Relaxed surfaces of Al3Pt5 (Cmmm)

Miller indices refer to the conventional cell with roughly a = 7.2 Å, b = 8.0 Å, c = 4.0 Å. A slab's termination, or an adsorbate's site, needn't be the most stable one. Unless it was free, the lattice is the bulk crystal's, which may come from another functional.

A (221) slab (15 Al and 25 Pt atoms), relaxed in r2SCAN:
40
Lattice="5.4322 0 0 0.4134 9.5902 0 0 0 23.5381" pbc="T T F"
Al 0.483 2.922 7.215
Al 2.249 5.521 7.231
Pt 1.521 0.625 7.273
Pt 3.268 3.01 7.321
Pt 3.499 7.882 7.304
Al 4.308 0.495 7.373
Pt 0.801 7.698 7.422
Pt 4.905 5.222 7.48
Pt 1.491 4.015 9.34
Al 2.127 8.762 9.359
Al 0.459 6.305 9.498
Pt 0.2 1.534 9.585
Pt 2.925 1.519 9.56
Al 4.227 3.813 9.63
Pt 3.212 6.301 9.55
Pt 4.803 8.597 9.761
Al 1.644 2.498 11.608
Pt 1.471 7.309 11.552
Al 0 0 11.769
Pt 2.716 0 11.769
Pt 0.207 4.795 11.769
Pt 2.923 4.795 11.769
Al 4.201 7.092 11.93
Pt 4.375 2.282 11.986
Pt 1.042 0.993 13.777
Al 1.618 5.777 13.908
Pt 2.633 3.29 13.988
Al 5.386 3.286 14.04
Pt 2.921 8.072 13.978
Pt 5.645 8.056 13.953
Al 3.719 0.828 14.179
Pt 4.355 5.575 14.198
Pt 5.044 1.893 16.116
Pt 0.94 4.368 16.058
Pt 2.346 1.708 16.234
Pt 2.577 6.581 16.217
Al 1.538 9.095 16.166
Al 3.597 4.069 16.307
Al 5.362 6.668 16.323
Pt 4.324 8.966 16.265

A (110) slab (18 Al and 30 Pt atoms), relaxed in r2SCAN:
48
Lattice="5.4322 0 0 0 7.9142 0 0 0 30.4692" pbc="T T F"
Pt 2.354 0 7.298
Pt 5.047 0 7.474
Al 3.667 1.905 8.354
Al 3.667 6.01 8.354
Pt 1.036 2.002 8.787
Pt 1.036 5.912 8.787
Pt 2.835 3.957 9.584
Al 5.357 3.957 9.672
Al 5.381 0 9.9
Pt 2.658 0 9.967
Pt 4.354 2.015 11.001
Pt 4.354 5.899 11.001
Al 1.6 2.007 11.33
Al 1.6 5.907 11.33
Pt 2.822 3.957 12.427
Pt 0.234 0 12.52
Pt 2.941 0 12.61
Pt 0.12 3.957 12.604
Al 4.177 1.971 13.704
Al 4.177 5.943 13.704
Pt 1.46 1.979 14.113
Pt 1.46 5.936 14.113
Al 0.404 0 15.232
Al 0.423 3.957 15.237
Pt 3.171 3.957 15.152
Pt 3.088 0 15.317
Pt 4.799 1.979 16.356
Pt 4.799 5.936 16.356
Al 2.082 1.986 16.765
Al 2.082 5.928 16.765
Pt 0.707 0 17.866
Pt 0.593 3.957 17.949
Pt 3.318 3.957 17.859
Pt 3.437 0 18.042
Al 4.659 1.95 19.139
Al 4.659 5.964 19.139
Pt 1.905 1.942 19.468
Pt 1.905 5.972 19.468
Pt 3.601 3.957 20.502
Al 0.878 3.957 20.569
Al 0.902 0 20.797
Pt 3.424 0 20.885
Pt 5.223 1.955 21.682
Pt 5.223 5.959 21.682
Al 2.592 2.052 22.115
Al 2.592 5.862 22.115
Pt 1.212 3.957 22.995
Pt 3.905 3.957 23.171

A (010) slab (9 Al and 15 Pt atoms), relaxed in r2SCAN with the first 8 atoms held:
24
Lattice="3.9571 0 0 0 7.3842 0 0 0 24.4495" pbc="T T F"
Al 1.979 3.692 11.095
Pt 0 1.846 11.363
Pt 0 5.538 11.363
Al 1.979 0 11.631
Pt 0 0 13.355
Pt 1.979 2.159 13.355
Al 0 3.692 13.355
Pt 1.979 5.226 13.355
Al 1.979 0 7.094
Pt 0 1.505 7.417
Pt 0 5.879 7.417
Al 1.979 3.692 7.664
Pt 0 3.692 9.174
Al 0 0 9.434
Pt 1.979 1.588 9.45
Pt 1.979 5.796 9.45
Al 1.979 0 15.117
Pt 0 1.882 15.306
Pt 0 5.502 15.306
Al 1.979 3.692 15.748
Pt 1.979 1.474 17.205
Pt 1.979 5.91 17.205
Pt 0 3.692 17.298
Al 0 0 17.577

A (111) slab (24 Al and 40 Pt atoms), relaxed in r2SCAN:
64
Lattice="5.4322 0 0 0.8267 13.4158 0 0 0 27.0009" pbc="T T F"
Al 0.479 4.346 7.183
Pt 3.245 4.555 7.312
Al 2.218 6.788 7.886
Al 1.516 0.105 8.014
Pt 4.995 6.527 8.037
Pt 5.272 13.231 8.251
Pt 2.857 2.124 8.476
Pt 5.563 2.325 8.602
Pt 3.466 8.917 8.726
Pt 0.797 8.854 8.794
Pt 1.962 11.34 9.232
Al 4.753 10.974 9.355
Pt 1.51 4.603 9.468
Al 4.217 4.278 9.617
Pt 2.669 0.084 10.34
Al 0.491 6.74 10.293
Pt 3.227 6.677 10.349
Al 0.853 13.308 10.428
Al 1.672 2.392 10.832
Al 2.139 9.117 10.931
Pt 4.436 2.048 11.24
Pt 4.825 8.763 11.302
Pt 3.422 11.2 11.735
Pt 2.94 4.459 11.92
Pt 5.653 4.518 11.928
Pt 0.698 11.182 11.912
Pt 1.093 0.214 12.641
Pt 1.491 6.973 12.571
Al 4.21 6.624 12.816
Al 4.574 13.327 12.854
Pt 2.755 2.276 13.514
Al 5.448 2.342 13.467
Al 5.83 9.035 13.534
Pt 3.09 9.1 13.487
Al 2.098 11.465 14.147
Al 1.636 4.753 14.185
Pt 4.354 4.404 14.43
Pt 4.752 11.162 14.36
Pt 5.148 0.195 15.089
Pt 2.905 6.918 15.081
Pt 5.625 6.858 15.073
Pt 2.424 0.176 15.266
Pt 1.02 2.613 15.699
Pt 1.409 9.328 15.761
Al 3.706 2.26 16.07
Al 4.174 8.985 16.169
Al 5.819 11.485 16.573
Al 5.355 4.636 16.708
Pt 2.618 4.699 16.652
Pt 3.176 11.293 16.661
Al 1.629 7.099 17.384
Pt 4.335 6.773 17.533
Al 1.093 0.403 17.646
Pt 3.883 0.037 17.769
Pt 5.049 2.523 18.207
Pt 2.38 2.46 18.275
Pt 5.715 9.052 18.399
Pt 2.988 9.253 18.525
Pt 1.4 11.562 18.75
Pt 0.85 4.849 18.964
Al 4.329 11.272 18.987
Al 3.628 4.588 19.114
Pt 2.601 6.822 19.689
Al 5.366 7.031 19.818
